Relaxed surfaces of BaPdPtIn2 (P4/nmm)

Miller indices refer to the conventional cell with roughly a = 4.8 Å, c = 10.7 Å. A slab's termination, or an adsorbate's site, needn't be the most stable one. Unless it was free, the lattice is the bulk crystal's, which may come from another functional.

A (103) slab with O added as an adsorbate (12 Ba, 24 In, 1 O, 12 Pd and 12 Pt atoms), relaxed in RPBE with the first 32 atoms held:
61
Lattice="9.8185 0 0 0 18.2931 0 0 0 23.0797" pbc="T T F"
In 3.682 2.07 6.675
In 8.591 2.07 6.675
In 1.227 8.553 7.032
In 6.137 8.553 7.032
Pd 1.227 11.244 7.052
Pd 6.137 11.244 7.052
Pt 3.682 17.613 7.098
Pt 8.591 17.613 7.098
Ba 1.227 14.908 7.308
Ba 6.137 14.908 7.308
Ba 3.682 5.706 7.552
Ba 8.591 5.706 7.552
In 3.682 12.131 7.688
In 8.591 12.131 7.688
Pt 1.227 2.965 7.851
Pt 6.137 2.965 7.851
In 1.227 0.187 8.015
In 6.137 0.187 8.015
Pd 3.682 9.351 8.052
Pd 8.591 9.351 8.052
Pd 1.227 7.424 9.562
Pd 6.137 7.424 9.562
In 3.682 16.57 9.562
In 8.591 16.57 9.562
Pt 3.682 13.776 9.907
Pt 8.591 13.776 9.907
In 1.227 4.693 9.993
In 6.137 4.693 9.993
Ba 1.227 10.939 10.195
Ba 6.137 10.939 10.195
Ba 3.682 1.932 10.384
Ba 8.591 1.932 10.384
In 3.683 8.34 10.539
In 8.593 8.2 10.603
Pd 3.681 5.659 10.682
Pt 1.228 17.346 10.667
Pt 6.136 17.353 10.672
In 1.223 14.579 10.917
In 6.14 14.584 10.915
Pd 8.589 5.495 10.997
Pd 1.157 3.451 12.52
Pd 6.254 3.464 12.523
In 3.68 12.799 12.575
In 8.59 12.768 12.558
Pt 8.587 10.037 12.657
Pt 3.68 10.07 12.662
In 1.22 0.699 12.891
In 6.137 0.713 12.9
In 3.703 4.301 13.164
Ba 3.681 16.292 13.24
Ba 1.526 7.162 13.297
Ba 5.861 7.167 13.292
Ba 8.587 16.27 13.273
Pd 3.673 1.645 13.494
Pd 8.593 1.7 13.47
In 8.618 4.426 13.548
Pt 1.215 13.66 13.452
Pt 6.145 13.666 13.45
In 1.212 10.898 13.87
In 6.147 10.903 13.87
O 3.696 6.274 13.958

A (103) slab with CO added as an adsorbate (12 Ba, 1 C, 24 In, 1 O, 12 Pd and 12 Pt atoms), relaxed in RPBE with the first 32 atoms held:
62
Lattice="9.8185 0 0 0 18.2931 0 0 0 23.0797" pbc="T T F"
In 3.682 2.07 6.675
In 8.591 2.07 6.675
In 1.227 8.553 7.032
In 6.137 8.553 7.032
Pd 1.227 11.244 7.052
Pd 6.137 11.244 7.052
Pt 3.682 17.613 7.098
Pt 8.591 17.613 7.098
Ba 1.227 14.908 7.308
Ba 6.137 14.908 7.308
Ba 3.682 5.706 7.552
Ba 8.591 5.706 7.552
In 3.682 12.131 7.688
In 8.591 12.131 7.688
Pt 1.227 2.965 7.851
Pt 6.137 2.965 7.851
In 1.227 0.187 8.015
In 6.137 0.187 8.015
Pd 3.682 9.351 8.052
Pd 8.591 9.351 8.052
Pd 1.227 7.424 9.562
Pd 6.137 7.424 9.562
In 3.682 16.57 9.562
In 8.591 16.57 9.562
Pt 3.682 13.776 9.907
Pt 8.591 13.776 9.907
In 1.227 4.693 9.993
In 6.137 4.693 9.993
Ba 1.227 10.939 10.195
Ba 6.137 10.939 10.195
Ba 3.682 1.932 10.384
Ba 8.591 1.932 10.384
In 3.682 8.214 10.527
In 8.591 8.214 10.527
Pt 1.227 17.325 10.674
Pt 6.137 17.379 10.687
In 6.137 14.594 10.887
Pd 3.684 5.507 11.005
Pd 8.589 5.507 11.005
In 1.227 14.532 10.989
Pd 1.227 3.506 12.524
Pd 6.137 3.532 12.525
In 3.627 12.675 12.543
In 8.646 12.675 12.543
Pt 3.696 9.891 12.704
Pt 8.577 9.891 12.704
In 1.227 0.728 12.857
In 6.137 0.76 12.895
Ba 1.227 7.187 13.01
Ba 6.137 7.181 13.008
Ba 3.707 16.26 13.234
Ba 8.566 16.26 13.234
Pt 6.137 13.512 13.332
Pd 3.672 1.636 13.523
Pd 8.601 1.636 13.523
In 3.676 4.327 13.514
In 8.597 4.327 13.514
Pt 1.227 13.655 13.648
In 1.227 10.81 13.848
In 6.137 10.797 13.87
C 1.227 14.417 15.366
O 1.227 14.893 16.441

A (112) slab (8 Ba, 16 In, 8 Pd and 8 Pt atoms), relaxed in r2SCAN:
40
Lattice="6.7849 0 0 0 12.6462 0 0 0 25.9051" pbc="T T F"
In 0 10.451 8.132
Pt 0 4.512 8.378
Ba 3.392 5.697 8.524
Ba 3.392 11.831 8.591
In 1.622 2.38 8.664
In 5.163 2.38 8.664
Pd 2.014 8.802 8.803
Pd 4.771 8.802 8.803
In 0 7.092 9.124
Pt 0 0.251 9.328
Pt 3.392 2.899 10.749
In 3.392 9.046 11.05
Ba 0 4.157 11.433
Pd 1.474 7.167 11.449
Pd 5.31 7.167 11.449
In 1.688 0.76 11.455
In 5.097 0.76 11.455
Ba 0 10.177 11.679
In 3.392 5.345 12.141
Pt 3.392 11.425 12.306
Pt 0 1.126 13.599
In 0 7.207 13.765
Ba 3.392 2.374 14.226
Pd 1.918 5.385 14.456
Pd 4.867 5.385 14.456
Ba 3.392 8.395 14.472
In 1.704 11.791 14.45
In 5.081 11.791 14.45
In 0 3.505 14.855
Pt 0 9.653 15.156
Pt 3.392 12.301 16.577
In 3.392 5.46 16.781
Pd 1.378 3.749 17.103
Pd 5.406 3.749 17.103
In 1.77 10.172 17.241
In 5.015 10.172 17.241
Ba 0 0.721 17.314
Ba 0 6.855 17.382
Pt 3.392 8.04 17.527
In 3.392 2.101 17.773

A (100) slab (6 Ba, 12 In, 6 Pd and 6 Pt atoms), relaxed in r2SCAN with the first 10 atoms held:
30
Lattice="4.7976 0 0 0 10.672 0 0 0 27.7941" pbc="T T F"
Pd 3.598 0 12.698
In 1.199 1.255 12.698
Pt 1.199 3.972 12.698
In 3.598 5.336 12.698
Ba 1.199 8.105 12.698
Pd 1.199 0 15.096
Ba 3.598 2.567 15.096
In 1.199 5.336 15.096
Pt 3.598 6.7 15.096
In 3.598 9.417 15.096
In 1.199 1.364 7.66
In 3.598 5.225 7.901
Ba 1.199 8.178 7.99
Pt 1.199 3.992 8.111
Pd 3.598 0.236 8.17
Pd 1.199 0.045 10.142
Ba 3.598 2.571 10.283
Pt 3.598 6.742 10.257
In 3.598 9.431 10.344
In 1.199 5.409 10.375
In 3.598 5.263 17.419
In 1.199 1.241 17.45
Pt 1.199 3.93 17.537
Ba 1.199 8.101 17.511
Pd 3.598 10.627 17.652
Pd 1.199 10.436 19.624
Pt 3.598 6.68 19.683
Ba 3.598 2.494 19.804
In 1.199 5.448 19.893
In 3.598 9.308 20.134

A (103) slab (8 Ba, 16 In, 8 Pd and 8 Pt atoms), relaxed in r2SCAN:
40
Lattice="4.7976 0 0 0 17.9178 0 0 0 25.8013" pbc="T T F"
In 1.199 12.356 7.892
In 3.598 5.889 8.1
Pd 1.199 14.952 8.172
Ba 3.598 9.483 8.545
Ba 1.199 0.643 8.56
Pt 3.598 3.222 8.598
In 3.598 15.774 8.859
Pt 1.199 6.796 9.103
Pd 3.598 13.002 9.06
In 1.199 4.095 9.481
Pd 1.199 11.264 10.321
In 3.598 2.186 11.027
In 1.199 8.634 11.072
Pt 3.598 17.383 11.056
Ba 1.199 14.573 11.262
In 3.598 11.774 11.516
Ba 3.598 5.799 11.744
Pt 1.199 3.081 12.095
In 1.199 0.283 12.231
Pd 3.598 9.058 12.259
Pd 1.199 7.508 13.542
In 3.598 16.283 13.57
Pt 3.598 13.485 13.707
Ba 1.199 10.767 14.057
In 1.199 4.793 14.286
Ba 3.598 1.993 14.539
In 3.598 7.933 14.729
Pt 1.199 17.102 14.745
In 1.199 14.38 14.774
Pd 3.598 5.303 15.48
In 3.598 12.472 16.32
Pd 1.199 3.564 16.741
Pt 3.598 9.771 16.699
In 1.199 0.793 16.942
Pt 1.199 13.344 17.204
Ba 3.598 15.923 17.241
Ba 1.199 7.084 17.256
Pd 3.598 1.615 17.629
In 1.199 10.677 17.701
In 3.598 4.21 17.91

A (001) slab (4 Ba, 8 In, 4 Pd and 4 Pt atoms), relaxed in r2SCAN with the first 6 atoms held:
20
Lattice="6.7849 0 0 0 6.7849 0 0 0 26.472" pbc="T T F"
In 1.696 0 11.722
In 5.089 3.392 11.722
Ba 5.089 0 13.034
Ba 1.696 3.392 13.034
Pt 1.696 0 14.439
Pt 5.089 3.392 14.439
Ba 1.696 0 8.089
In 5.089 0 9.216
In 1.696 3.392 9.216
Pd 0 1.696 10.43
Pd 3.392 1.696 10.43
Pd 0 5.089 10.43
Pd 3.392 5.089 10.43
In 0.043 1.653 15.828
In 3.35 1.653 15.828
In 0.043 5.131 15.828
In 3.35 5.131 15.828
Pt 5.089 0 17.054
Pt 1.696 3.392 17.054
Ba 5.089 3.392 18.367

A (101) slab (6 Ba, 12 In, 6 Pd and 6 Pt atoms), relaxed in r2SCAN with the first 12 atoms held:
30
Lattice="4.7976 0 0 0 11.7008 0 0 0 28.8446" pbc="T T F"
Ba 1.199 9.616 12.193
Ba 3.598 3.95 12.276
In 3.598 0.441 13.328
Pd 1.199 6.291 13.328
In 3.598 7.436 13.843
Pt 1.199 1.684 13.887
In 1.199 4.163 15.002
Pt 3.598 9.914 14.957
Pd 3.598 5.308 15.516
In 1.199 11.158 15.516
Ba 1.199 7.649 16.569
Ba 3.598 1.983 16.652
Ba 3.598 5.891 8.155
In 3.598 2.353 9.008
Pd 1.199 8.302 9.26
In 3.598 9.585 9.257
Pt 1.199 3.673 9.543
Pt 3.598 0.173 10.636
In 1.199 6.105 10.698
Pd 3.598 7.382 11.01
In 1.199 1.377 11.067
Pd 1.199 4.217 17.835
In 3.598 10.222 17.778
In 3.598 5.494 18.147
Pt 1.199 11.426 18.209
Pt 3.598 7.926 19.302
In 1.199 2.014 19.587
Pd 3.598 3.296 19.584
In 1.199 9.246 19.836
Ba 1.199 5.707 20.69

A (113) slab (10 Ba, 20 In, 10 Pd and 10 Pt atoms), relaxed in r2SCAN with the first 18 atoms held:
50
Lattice="6.7849 0 0 3.3924 14.7469 0 0 0 27.6782" pbc="T T F"
Pt 6.785 11.401 11.84
In 5.089 9.244 12.127
In 8.481 9.244 12.127
Pt 6.785 7.086 12.413
Ba 3.392 12.418 12.81
In 3.392 2.778 12.993
Pd 1.696 0.699 13.354
Pd 5.089 0.699 13.354
In 6.785 13.368 13.716
Ba 6.785 3.728 13.898
Pt 3.392 9.06 14.295
In 1.696 6.902 14.582
In 5.089 6.902 14.582
Pt 3.392 4.745 14.868
Ba 6.785 10.077 15.265
In 6.785 0.437 15.448
Pd 5.089 13.105 15.809
Pd 8.481 13.105 15.809
Ba 6.785 2.37 8.028
In 3.391 7.154 8.17
Pd 1.392 5.363 8.424
Pd 5.392 5.364 8.423
In 3.393 3.597 8.461
Ba 6.784 8.346 9
In 4.991 11.489 9.695
In 8.577 11.49 9.697
Pt 3.392 13.7 9.825
Pt 3.392 9.253 9.911
Ba 6.785 14.703 10.333
Pd 1.922 3.06 10.691
Pd 4.862 3.058 10.692
In 6.784 5.028 10.666
In 6.785 1.195 11.311
Ba 3.392 6.072 11.499
In 3.392 11.01 16.081
Ba 3.392 1.425 16.338
Pt 6.785 6.966 16.777
In 1.584 4.718 16.996
In 5.203 4.718 16.996
Pt 6.787 2.464 17.257
In 6.786 12.656 17.933
Ba 3.394 7.702 17.954
Pd 4.829 10.835 18.275
Pd 8.743 10.836 18.277
In 6.786 9.016 18.567
Pt 3.393 4.345 18.896
Ba 3.393 13.826 18.877
Pt 3.394 0.271 19.208
In 1.677 2.365 19.414
In 5.111 2.364 19.412
